Relaxed structures: I41md NbP(001) on Pnma SrIn2O4(001)

3 cells of NbP(001) on 1 of SrIn2O4(001), with [010] along [010]; the film is strained by −1.7% and −1.8% in the plane and +1.7% along its normal. The learned potential PET-MAD placed the film on the substrate, for up to three pairs of terminations. DFT then relaxed up to 6 Å on each side of the interface, with the rest of the substrate held and the rest of the film rigid, and the same atoms of each slab alone.

The interface (16 In, 15 Nb, 32 O, 15 P and 8 Sr atoms), relaxed in r2SCAN+rVV10:
86
Lattice="3.2748 0 0 0 9.8291 0 0 0 50.4" pbc="T T F"
O 0.82 9.706 7.171
O 2.455 2.833 7.776
Sr 0.819 7.48 7.913
In 2.457 0.716 8.152
In 0.818 3.998 8.279
O 2.455 5.585 8.369
O 2.455 8.479 9.382
O 0.819 1.156 9.764
O 0.818 4.183 10.379
In 0.819 9.052 10.749
In 2.455 5.619 10.752
Sr 2.456 2.369 11.222
O 0.818 6.917 11.396
O 2.456 9.587 12.036
O 2.456 4.694 12.745
O 0.819 2.033 13.323
Sr 2.456 7.315 13.491
In 2.456 0.687 13.967
In 0.819 4.116 14.023
O 0.819 9.035 14.387
O 0.819 6.108 15.007
O 2.456 3.721 15.489
O 2.456 0.794 16.109
In 2.456 5.713 16.472
In 0.819 9.142 16.529
Sr 0.819 2.514 17.005
O 2.456 7.796 17.173
O 0.819 5.135 17.751
O 0.819 0.22 18.503
O 2.456 2.882 19.081
Sr 0.819 7.429 19.249
In 0.819 4.227 19.725
In 2.456 0.798 19.781
O 2.456 5.708 20.145
O 2.456 8.635 20.765
O 0.819 1.194 21.247
O 0.819 4.121 21.867
In 0.819 9.031 22.23
In 2.456 5.602 22.287
Sr 2.456 2.4 22.763
O 0.819 6.947 22.931
O 2.456 9.609 23.509
O 2.456 4.71 24.211
O 0.818 2.025 24.837
Sr 2.456 7.369 25.014
In 0.818 4.129 25.427
In 2.456 0.654 25.508
O 0.818 9.045 26.037
O 0.818 6.092 26.47
O 2.455 3.768 26.868
O 2.455 0.855 27.627
In 2.455 5.685 27.867
Sr 0.817 2.564 28.262
In 0.818 9.268 28.303
O 2.455 7.648 28.653
O 0.817 4.801 29.19
Nb 2.452 7.734 30.746
Nb 2.453 4.495 30.808
Nb 2.452 0.98 30.908
P 0.815 2.755 31.637
P 0.815 6.131 31.782
P 0.815 9.217 31.869
Nb 2.452 2.78 33.596
Nb 2.452 6.066 33.679
Nb 2.452 9.325 33.731
P 0.815 4.404 34.636
P 0.815 1.171 34.653
P 0.815 7.683 34.686
Nb 0.815 2.782 36.578
Nb 0.815 6.058 36.578
Nb 0.815 9.334 36.578
P 2.452 1.143 37.555
P 2.452 4.42 37.555
P 2.452 7.696 37.555
Nb 0.816 1.137 39.457
Nb 0.816 4.413 39.457
Nb 0.816 7.689 39.457
P 2.453 2.774 40.451
P 2.453 6.05 40.451
P 2.453 9.327 40.451
Nb 2.454 1.135 42.394
Nb 2.454 4.411 42.394
Nb 2.454 7.687 42.394
P 0.814 2.774 43.326
P 0.814 6.05 43.326
P 0.814 9.326 43.326

The strained slab of I41md NbP(001) alone (15 Nb and 15 P atoms), relaxed in r2SCAN+rVV10:
30
Lattice="3.2748 0 0 0 9.8291 0 0 0 25.6" pbc="T T F"
Nb 2.454 1.177 6.543
Nb 2.454 4.453 6.543
Nb 2.454 7.729 6.543
P 0.817 2.815 7.407
P 0.817 6.091 7.407
P 0.817 9.367 7.407
Nb 2.455 2.815 9.327
Nb 2.455 6.091 9.327
Nb 2.455 9.368 9.327
P 0.818 1.177 10.317
P 0.818 4.453 10.317
P 0.818 7.729 10.317
Nb 0.819 2.815 12.231
Nb 0.819 6.091 12.231
Nb 0.819 9.368 12.231
P 2.457 1.177 13.208
P 2.457 4.453 13.208
P 2.457 7.73 13.208
Nb 0.82 1.17 15.11
Nb 0.82 4.446 15.11
Nb 0.82 7.723 15.11
P 2.457 2.807 16.104
P 2.457 6.084 16.104
P 2.457 9.36 16.104
Nb 2.458 1.168 18.047
Nb 2.458 4.444 18.047
Nb 2.458 7.721 18.047
P 0.818 2.807 18.979
P 0.818 6.083 18.979
P 0.818 9.36 18.979
